Relaxed structures from a DFT study of MoF6 adsorbed on hydroxylated monoclinic HfO2(-111), with 2.3 terminal OH and 2.3 bridging OH per nm²

They can include metastable forms and reference structures, such as a clean host or a free molecule. Learned potentials proposed many of the starting structures, and made any amorphous part.

A slab (F6H12Hf36MoO78), relaxed in r2SCAN+rVV10 with the first 45 atoms held:
133
Lattice="11.8704 0 0 -4.9449 11.0328 0 0 0 32" pbc="T T F"
H 5.751 0.775 5.004
H 0.148 4.439 5
H 6.411 8.122 5.001
O 6.536 0.742 5.556
O 0.933 4.409 5.553
O 7.196 8.091 5.554
H 7.313 2.317 5.789
H 1.708 5.995 5.787
H -3.897 9.674 5.787
O 7.827 3.063 6.194
O 2.221 6.74 6.193
O -3.384 10.418 6.194
O 10.59 0.437 6.717
O 4.985 4.115 6.717
O -0.62 7.793 6.717
O 4.18 0.523 6.891
O -1.425 4.201 6.891
O 4.84 7.878 6.891
O 1.743 1.992 7.309
Hf 9.5 2.307 7.263
O 8.008 5.67 7.308
Hf 3.895 5.984 7.263
O 2.403 9.348 7.307
Hf -1.71 9.662 7.263
Hf 6.26 0.164 7.485
O 8.253 0.694 7.528
Hf 3.756 2.563 7.468
Hf 0.655 3.841 7.484
O 2.648 4.372 7.528
Hf -1.849 6.241 7.467
Hf 6.92 7.519 7.484
O -2.957 8.05 7.527
Hf 4.416 9.918 7.467
Hf 0.508 0.409 7.787
Hf 6.774 4.087 7.787
Hf 1.168 7.764 7.787
O 5.817 2.115 8.188
O 0.213 5.793 8.187
O 6.478 9.47 8.187
O -0.555 2.245 8.378
O 5.71 5.923 8.378
O 0.104 9.6 8.378
O 8.502 3.201 8.729
O 2.897 6.879 8.728
O -2.708 10.556 8.728
O 3.703 2.779 9.423
O -1.903 6.473 9.438
O 4.37 10.141 9.431
O 6.61 0.138 9.79
O 1.01 3.824 9.782
O 7.297 7.527 9.802
O 6.475 3.993 9.943
O 0.863 7.667 9.944
O 0.208 0.287 9.957
Hf 5.495 1.974 10.283
Hf -0.125 5.664 10.305
Hf 6.156 9.332 10.291
Hf -0.266 2.28 10.545
Hf 6.006 5.982 10.536
O 4.872 7.768 10.536
O 4.22 0.412 10.591
O -1.389 4.083 10.563
Hf 0.386 9.643 10.592
O 9.637 1.663 10.7
Hf 8.515 3.486 10.738
O 4.045 5.365 10.724
Hf 2.901 7.179 10.742
O -1.586 9.041 10.703
Hf -2.69 10.851 10.768
Hf 8.352 0.116 10.988
Hf 2.752 3.809 10.96
Hf -2.812 7.473 11.028
O 8.056 5.487 11.348
O 1.78 1.795 11.35
O 2.419 9.155 11.355
O 7.228 1.947 11.48
O 1.631 5.642 11.489
O -3.98 9.302 11.582
O 4.514 2.945 11.821
O -1.062 6.635 11.872
O 5.153 10.244 11.861
O -0.252 2.62 12.558
O 6.081 6.442 12.554
O 0.369 9.941 12.643
O 8.845 3.489 12.862
O 3.233 7.194 12.902
O -2.326 10.87 12.948
O 2.44 3.714 13.046
O 8.027 0.022 13.097
O -3.082 7.403 13.176
Hf 7.786 5.363 13.434
Hf 1.483 1.701 13.483
Hf 2.125 9.039 13.485
O 0.178 0.139 13.698
O 6.473 3.872 13.668
Hf 7.634 2.014 13.803
Hf 4.495 3.283 13.757
O 0.018 5.041 13.801
Hf 2.003 5.608 13.814
Hf -3.658 9.362 13.797
Hf 5.116 10.578 13.804
O 5.655 1.493 13.906
Hf -1.065 6.778 13.926
Hf 4.998 7.166 14.034
O 0.929 7.434 13.986
O 6.311 8.792 14.029
Hf -1.261 3.421 14.067
Hf -0.563 11.001 14.18
O 9.688 1.512 14.394
O 4.104 5.29 14.421
O 3.271 1.785 14.496
O 9.516 5.215 14.499
O 3.918 8.988 14.548
O -1.447 8.976 14.661
O 1.241 10.094 15.046
O 0.435 2.662 15.092
O 6.677 6.248 15.146
H 0.957 3.394 15.515
F -3.14 10.487 15.529
O 7.624 2.667 15.695
O 1.761 4.956 15.715
H 6.457 5.495 15.71
O -3.594 8.268 15.797
H 7.917 7.362 15.91
F -1.283 7.033 15.996
H 1.175 9.786 15.956
F -0.892 10.808 16.223
H 2.521 4.927 16.302
H 8.191 2.265 16.357
Mo -1.946 8.98 16.544
F -0.247 8.773 17.246
F -2.547 10.146 17.822
F -2.436 7.792 17.885

A slab (F6H12Hf36MoO78), relaxed in r2SCAN+rVV10 with the first 45 atoms held:
133
Lattice="11.8704 0 0 -4.9449 11.0328 0 0 0 32" pbc="T T F"
H 5.751 0.775 5.004
H 0.148 4.439 5
H 6.411 8.122 5.001
O 6.536 0.742 5.556
O 0.933 4.409 5.553
O 7.196 8.091 5.554
H 7.313 2.317 5.789
H 1.708 5.995 5.787
H -3.897 9.674 5.787
O 7.827 3.063 6.194
O 2.221 6.74 6.193
O -3.384 10.418 6.194
O 10.59 0.437 6.717
O 4.985 4.115 6.717
O -0.62 7.793 6.717
O 4.18 0.523 6.891
O -1.425 4.201 6.891
O 4.84 7.878 6.891
O 1.743 1.992 7.309
Hf 9.5 2.307 7.263
O 8.008 5.67 7.308
Hf 3.895 5.984 7.263
O 2.403 9.348 7.307
Hf -1.71 9.662 7.263
Hf 6.26 0.164 7.485
O 8.253 0.694 7.528
Hf 3.756 2.563 7.468
Hf 0.655 3.841 7.484
O 2.648 4.372 7.528
Hf -1.849 6.241 7.467
Hf 6.92 7.519 7.484
O -2.957 8.05 7.527
Hf 4.416 9.918 7.467
Hf 0.508 0.409 7.787
Hf 6.774 4.087 7.787
Hf 1.168 7.764 7.787
O 5.817 2.115 8.188
O 0.213 5.793 8.187
O 6.478 9.47 8.187
O -0.555 2.245 8.378
O 5.71 5.923 8.378
O 0.104 9.6 8.378
O 8.502 3.201 8.729
O 2.897 6.879 8.728
O -2.708 10.556 8.728
O 3.7 2.771 9.428
O -1.91 6.462 9.441
O 4.369 10.127 9.428
O 6.604 0.136 9.787
O 1.009 3.826 9.781
O 7.294 7.516 9.808
O 6.48 3.994 9.937
O 0.859 7.663 9.943
O 0.21 0.285 9.957
Hf 5.491 1.977 10.287
Hf -0.128 5.665 10.309
Hf 6.16 9.327 10.293
Hf -0.26 2.278 10.537
Hf 6.001 5.975 10.536
O 4.223 0.416 10.619
O -1.387 4.082 10.58
O 4.878 7.769 10.571
Hf 0.38 9.636 10.593
O 9.639 1.663 10.694
Hf 8.517 3.483 10.741
O 4.031 5.374 10.688
Hf 2.896 7.18 10.743
O -1.595 9.034 10.684
Hf -2.69 10.847 10.768
Hf 8.353 0.112 10.968
Hf 2.754 3.816 10.963
Hf -2.813 7.464 11.037
O 1.791 1.795 11.348
O 8.047 5.474 11.37
O 2.414 9.156 11.355
O 7.23 1.947 11.473
O 1.628 5.641 11.492
O -3.978 9.295 11.581
O 4.563 3.032 11.819
O 5.159 10.258 11.849
O -1.067 6.637 11.88
O -0.243 2.611 12.546
O 6.045 6.343 12.574
O 0.322 9.86 12.639
O 8.8 3.476 12.88
O 3.22 7.184 12.904
O -2.337 10.869 12.943
O 2.443 3.707 13.046
O 8.032 0.01 13.065
O -3.1 7.383 13.189
Hf 1.487 1.696 13.485
Hf 7.77 5.341 13.462
Hf 2.095 9.037 13.49
O 0.165 0.141 13.694
O 5.612 1.456 13.729
Hf 7.604 1.937 13.802
Hf 4.502 3.274 13.769
O 0.006 5.044 13.793
Hf 1.996 5.604 13.818
Hf -3.666 9.362 13.797
Hf 5.111 10.582 13.792
Hf -1.077 6.779 13.943
Hf -1.257 3.418 14.038
O 6.525 3.816 13.986
Hf 4.979 7.168 14.028
O 0.916 7.425 14
O 6.294 8.785 13.975
Hf -0.575 10.98 14.172
O 9.677 1.551 14.402
O 4.094 5.289 14.433
O 3.282 1.792 14.502
O 9.499 5.19 14.521
O 3.909 9.005 14.535
O -1.464 8.972 14.66
O 1.226 10.114 15.018
O 0.429 2.663 15.079
O 6.65 6.29 15.161
H 0.947 3.398 15.505
F -3.143 10.523 15.493
H 1.687 10.769 15.58
O 1.743 4.937 15.713
H 6.378 5.543 15.709
O 7.333 1.499 15.751
O -3.621 8.309 15.785
H 7.873 7.414 15.919
F -1.316 7.034 16.003
F -0.91 10.81 16.221
H 8.095 1.499 16.336
H 2.492 4.917 16.313
Mo -1.958 9.001 16.552
F -0.312 8.768 17.301
F -2.6 10.176 17.8
F -2.509 7.816 17.876

A slab (F6H12Hf36MoO78), relaxed in r2SCAN+rVV10 with the first 45 atoms held:
133
Lattice="11.8704 0 0 -4.9449 11.0328 0 0 0 32" pbc="T T F"
H 5.751 0.775 5.004
H 0.148 4.439 5
H 6.411 8.122 5.001
O 6.536 0.742 5.556
O 0.933 4.409 5.553
O 7.196 8.091 5.554
H 7.313 2.317 5.789
H 1.708 5.995 5.787
H -3.897 9.674 5.787
O 7.827 3.063 6.194
O 2.221 6.74 6.193
O -3.384 10.418 6.194
O 10.59 0.437 6.717
O 4.985 4.115 6.717
O -0.62 7.793 6.717
O 4.18 0.523 6.891
O -1.425 4.201 6.891
O 4.84 7.878 6.891
O 1.743 1.992 7.309
Hf 9.5 2.307 7.263
O 8.008 5.67 7.308
Hf 3.895 5.984 7.263
O 2.403 9.348 7.307
Hf -1.71 9.662 7.263
Hf 6.26 0.164 7.485
O 8.253 0.694 7.528
Hf 3.756 2.563 7.468
Hf 0.655 3.841 7.484
O 2.648 4.372 7.528
Hf -1.849 6.241 7.467
Hf 6.92 7.519 7.484
O -2.957 8.05 7.527
Hf 4.416 9.918 7.467
Hf 0.508 0.409 7.787
Hf 6.774 4.087 7.787
Hf 1.168 7.764 7.787
O 5.817 2.115 8.188
O 0.213 5.793 8.187
O 6.478 9.47 8.187
O -0.555 2.245 8.378
O 5.71 5.923 8.378
O 0.104 9.6 8.378
O 8.502 3.201 8.729
O 2.897 6.879 8.728
O -2.708 10.556 8.728
O 3.703 2.776 9.424
O -1.906 6.471 9.439
O 4.37 10.138 9.431
O 6.61 0.137 9.788
O 1.009 3.825 9.78
O 7.296 7.523 9.805
O 6.478 3.993 9.941
O 0.86 7.665 9.943
O 0.208 0.286 9.957
Hf 5.497 1.974 10.282
Hf -0.127 5.663 10.306
Hf 6.156 9.331 10.292
Hf -0.264 2.28 10.542
Hf 6.004 5.979 10.534
O 4.222 0.414 10.601
O -1.391 4.082 10.569
O 4.875 7.768 10.551
Hf 0.385 9.642 10.591
O 9.638 1.663 10.704
Hf 8.514 3.481 10.744
O 4.039 5.368 10.706
Hf 2.899 7.178 10.74
O -1.587 9.038 10.7
Hf -2.689 10.85 10.766
Hf 8.351 0.115 10.987
Hf 2.752 3.812 10.957
Hf -2.812 7.469 11.032
O 1.79 1.795 11.346
O 8.052 5.481 11.357
O 2.418 9.154 11.352
O 7.225 1.944 11.482
O 1.628 5.641 11.488
O -3.978 9.299 11.581
O 4.544 2.985 11.819
O -1.065 6.634 11.876
O 5.153 10.248 11.858
O -0.234 2.634 12.547
O 6.062 6.391 12.562
O 0.362 9.924 12.639
O 8.813 3.491 12.878
O 3.225 7.19 12.899
O -2.325 10.871 12.944
O 2.445 3.715 13.042
O 8.022 0.005 13.094
O -3.09 7.394 13.183
Hf 7.78 5.355 13.446
Hf 1.484 1.702 13.48
Hf 2.121 9.032 13.482
O 0.18 0.137 13.69
Hf 7.634 1.972 13.833
Hf 4.499 3.283 13.755
O 0.013 5.044 13.798
Hf 1.998 5.607 13.814
Hf -3.661 9.364 13.793
Hf 5.115 10.578 13.801
O 5.641 1.481 13.858
O 6.497 3.857 13.857
Hf -1.07 6.774 13.934
Hf 4.989 7.168 14.031
O 0.922 7.428 13.99
O 6.307 8.785 14.001
Hf -1.258 3.416 14.055
Hf -0.57 10.993 14.169
O 9.718 1.526 14.326
O 4.099 5.292 14.431
O 3.275 1.795 14.495
O 9.507 5.202 14.513
O 3.914 8.983 14.546
O -1.457 8.976 14.661
O 1.222 10.082 15.03
O 0.437 2.663 15.082
O 6.665 6.285 15.159
H 0.954 3.394 15.511
F -3.135 10.504 15.517
O 1.752 4.954 15.715
H 6.406 5.536 15.709
O 7.64 2.119 15.799
O -3.611 8.291 15.795
H 7.885 7.391 15.909
F -1.303 7.038 15.999
H 1.209 9.83 15.958
F -0.888 10.82 16.217
H 2.51 4.933 16.303
H 6.883 2.233 16.375
Mo -1.957 8.992 16.542
F -0.266 8.778 17.253
F -2.552 10.168 17.814
F -2.462 7.81 17.883

A slab (F6H12Hf36MoO78), relaxed in r2SCAN+rVV10 with the first 45 atoms held:
133
Lattice="11.8704 0 0 -4.9449 11.0328 0 0 0 32" pbc="T T F"
H 5.751 0.775 5.004
H 0.148 4.439 5
H 6.411 8.122 5.001
O 6.536 0.742 5.556
O 0.933 4.409 5.553
O 7.196 8.091 5.554
H 7.313 2.317 5.789
H 1.708 5.995 5.787
H -3.897 9.674 5.787
O 7.827 3.063 6.194
O 2.221 6.74 6.193
O -3.384 10.418 6.194
O 10.59 0.437 6.717
O 4.985 4.115 6.717
O -0.62 7.793 6.717
O 4.18 0.523 6.891
O -1.425 4.201 6.891
O 4.84 7.878 6.891
O 1.743 1.992 7.309
Hf 9.5 2.307 7.263
O 8.008 5.67 7.308
Hf 3.895 5.984 7.263
O 2.403 9.348 7.307
Hf -1.71 9.662 7.263
Hf 6.26 0.164 7.485
O 8.253 0.694 7.528
Hf 3.756 2.563 7.468
Hf 0.655 3.841 7.484
O 2.648 4.372 7.528
Hf -1.849 6.241 7.467
Hf 6.92 7.519 7.484
O -2.957 8.05 7.527
Hf 4.416 9.918 7.467
Hf 0.508 0.409 7.787
Hf 6.774 4.087 7.787
Hf 1.168 7.764 7.787
O 5.817 2.115 8.188
O 0.213 5.793 8.187
O 6.478 9.47 8.187
O -0.555 2.245 8.378
O 5.71 5.923 8.378
O 0.104 9.6 8.378
O 8.502 3.201 8.729
O 2.897 6.879 8.728
O -2.708 10.556 8.728
O 3.705 2.789 9.425
O -1.902 6.473 9.432
O 4.376 10.152 9.433
O 6.613 0.148 9.79
O 1.016 3.813 9.785
O 7.3 7.528 9.801
O 6.472 3.991 9.944
O 0.86 7.67 9.946
O 0.212 0.291 9.952
Hf 5.495 1.982 10.284
Hf -0.115 5.655 10.298
Hf 6.152 9.332 10.287
O -1.386 4.077 10.543
Hf 6.004 5.981 10.544
O 4.871 7.771 10.515
O 4.214 0.411 10.567
Hf -0.268 2.281 10.552
Hf 0.39 9.649 10.589
O 9.641 1.667 10.71
Hf 8.514 3.497 10.745
O 4.047 5.364 10.736
Hf 2.901 7.185 10.744
O -1.581 9.033 10.731
Hf -2.681 10.85 10.751
Hf 8.357 0.123 10.99
Hf 2.753 3.811 10.976
Hf -2.816 7.45 11.016
O 2.422 9.173 11.339
O 1.787 1.782 11.358
O 8.048 5.487 11.355
O 7.234 1.952 11.484
O 1.634 5.641 11.471
O -3.977 9.315 11.571
O 4.495 2.914 11.832
O -1.088 6.573 11.863
O 5.177 10.25 11.871
O 6.081 6.473 12.543
O -0.239 2.638 12.572
O 0.384 10.007 12.629
O 8.883 3.504 12.864
O 3.248 7.236 12.887
O -2.305 10.862 12.988
O 8.041 0.032 13.097
O 2.42 3.718 13.073
O -3.092 7.405 13.166
Hf 1.508 1.72 13.474
Hf 7.756 5.376 13.472
Hf 2.143 9.063 13.463
O 6.482 3.853 13.579
Hf -3.63 9.361 13.729
O 0.233 0.141 13.758
Hf 7.659 2.025 13.789
Hf 4.504 3.298 13.765
Hf 2.034 5.673 13.804
O 0.889 7.482 13.764
Hf 5.15 10.58 13.817
O 0.048 5.036 13.892
Hf -1.063 6.778 13.899
O 5.678 1.501 13.98
Hf -1.263 3.442 14.077
Hf 5.015 7.17 14.057
O 6.357 8.802 14.079
Hf -0.527 11.011 14.186
O 4.126 5.269 14.294
O 9.72 1.509 14.381
O 3.272 1.785 14.508
O 9.51 5.247 14.533
O 3.939 9.009 14.538
O -1.53 8.831 14.709
O 0.43 2.614 15.124
O 6.643 6.252 15.087
O 1.2 10.068 15.052
O 7.731 2.746 15.648
H 7.197 6.828 15.643
H 0.956 3.189 15.695
O 1.992 5.754 15.776
F -3.468 9.773 15.778
H 1.134 9.709 15.946
F -0.762 6.944 15.994
F -1.208 10.756 16.132
H 1.22 6.095 16.24
H 8.277 2.333 16.322
O -3.207 7.5 16.385
Mo -1.789 8.759 16.641
H -2.936 6.663 16.796
F 0.005 8.966 17.115
F -2.47 9.834 17.949
F -1.616 7.606 18.123

A slab (H12Hf36O78), relaxed in r2SCAN+rVV10 with the first 45 atoms held:
126
Lattice="11.8704 0 0 -4.9449 11.0328 0 0 0 28" pbc="T T F"
H 5.751 0.775 5.004
H 0.148 4.439 5
H 6.411 8.122 5.001
O 6.536 0.742 5.556
O 0.933 4.409 5.553
O 7.196 8.091 5.554
H 7.313 2.317 5.789
H 1.708 5.995 5.787
H -3.897 9.674 5.787
O 7.827 3.063 6.194
O 2.221 6.74 6.193
O -3.384 10.418 6.194
O 10.59 0.437 6.717
O 4.985 4.115 6.717
O -0.62 7.793 6.717
O 4.18 0.523 6.891
O -1.425 4.201 6.891
O 4.84 7.878 6.891
O 1.743 1.992 7.309
Hf 9.5 2.307 7.263
O 8.008 5.67 7.308
Hf 3.895 5.984 7.263
O 2.403 9.348 7.307
Hf -1.71 9.662 7.263
Hf 6.26 0.164 7.485
O 8.253 0.694 7.528
Hf 3.756 2.563 7.468
Hf 0.655 3.841 7.484
O 2.648 4.372 7.528
Hf -1.849 6.241 7.467
Hf 6.92 7.519 7.484
O -2.957 8.05 7.527
Hf 4.416 9.918 7.467
Hf 0.508 0.409 7.787
Hf 6.774 4.087 7.787
Hf 1.168 7.764 7.787
O 5.817 2.115 8.188
O 0.213 5.793 8.187
O 6.478 9.47 8.187
O -0.555 2.245 8.378
O 5.71 5.923 8.378
O 0.104 9.6 8.378
O 8.502 3.201 8.729
O 2.897 6.879 8.728
O -2.708 10.556 8.728
O 3.715 2.797 9.424
O -1.905 6.463 9.431
O 4.372 10.149 9.446
O 6.63 0.143 9.806
O 1.01 3.837 9.774
O 7.288 7.534 9.797
O 0.198 0.292 9.95
O 6.467 3.978 9.946
O 0.868 7.67 9.946
Hf 5.502 1.971 10.287
Hf -0.109 5.656 10.279
Hf 6.152 9.339 10.296
O 4.217 0.41 10.523
Hf -0.275 2.288 10.545
Hf 6.004 5.973 10.545
O 4.873 7.769 10.534
O -1.389 4.087 10.566
Hf 0.379 9.651 10.596
O 9.632 1.661 10.72
O 4.051 5.36 10.748
O -1.59 9.042 10.707
Hf -2.691 10.873 10.736
Hf 8.51 3.488 10.751
Hf 2.907 7.184 10.756
Hf 8.354 0.109 11.026
Hf 2.756 3.803 10.964
Hf -2.847 7.477 11
O 1.759 1.825 11.315
O 8.036 5.473 11.333
O 2.42 9.153 11.382
O 7.233 1.945 11.521
O 1.634 5.644 11.49
O -3.97 9.326 11.576
O 4.497 2.884 11.841
O -1.066 6.643 11.826
O 5.182 10.241 11.903
O -0.266 2.605 12.569
O 6.073 6.454 12.555
O 0.405 10.025 12.626
O -2.32 10.956 12.836
O 8.861 3.533 12.893
O 3.237 7.22 12.922
O 8.022 0.008 13.146
O 2.45 3.705 13.055
O -3.198 7.33 13.1
Hf 1.492 1.729 13.457
Hf 7.79 5.378 13.469
Hf 2.124 9.07 13.507
O 6.458 3.839 13.621
O 0.256 0.141 13.814
Hf 7.605 2.01 13.816
Hf 4.506 3.236 13.778
O 0.038 5.036 13.77
Hf 2.015 5.619 13.807
Hf -1.084 6.838 13.777
Hf -3.503 9.382 13.754
Hf 5.188 10.571 13.849
O 0.938 7.441 14.011
O 5.642 1.425 14.06
Hf -1.257 3.459 14.074
Hf 5.045 7.174 14.059
O -1.48 8.801 14.177
O 6.431 8.794 14.193
Hf -0.708 10.856 14.193
O 9.702 1.504 14.395
O 4.107 5.281 14.418
O 3.247 1.761 14.546
O -2.311 5.324 14.558
O 3.944 9.005 14.556
O 0.441 2.678 15.111
O 6.659 6.215 15.126
O 1.004 9.956 15.182
O -2.569 10.428 15.45
H 0.963 3.424 15.502
O 7.748 2.827 15.661
O 1.758 5.012 15.737
H 6.467 5.489 15.73
H 0.803 9.249 15.804
H 1.939 0.148 15.862
H 8.344 2.41 16.288
H 2.563 4.957 16.258
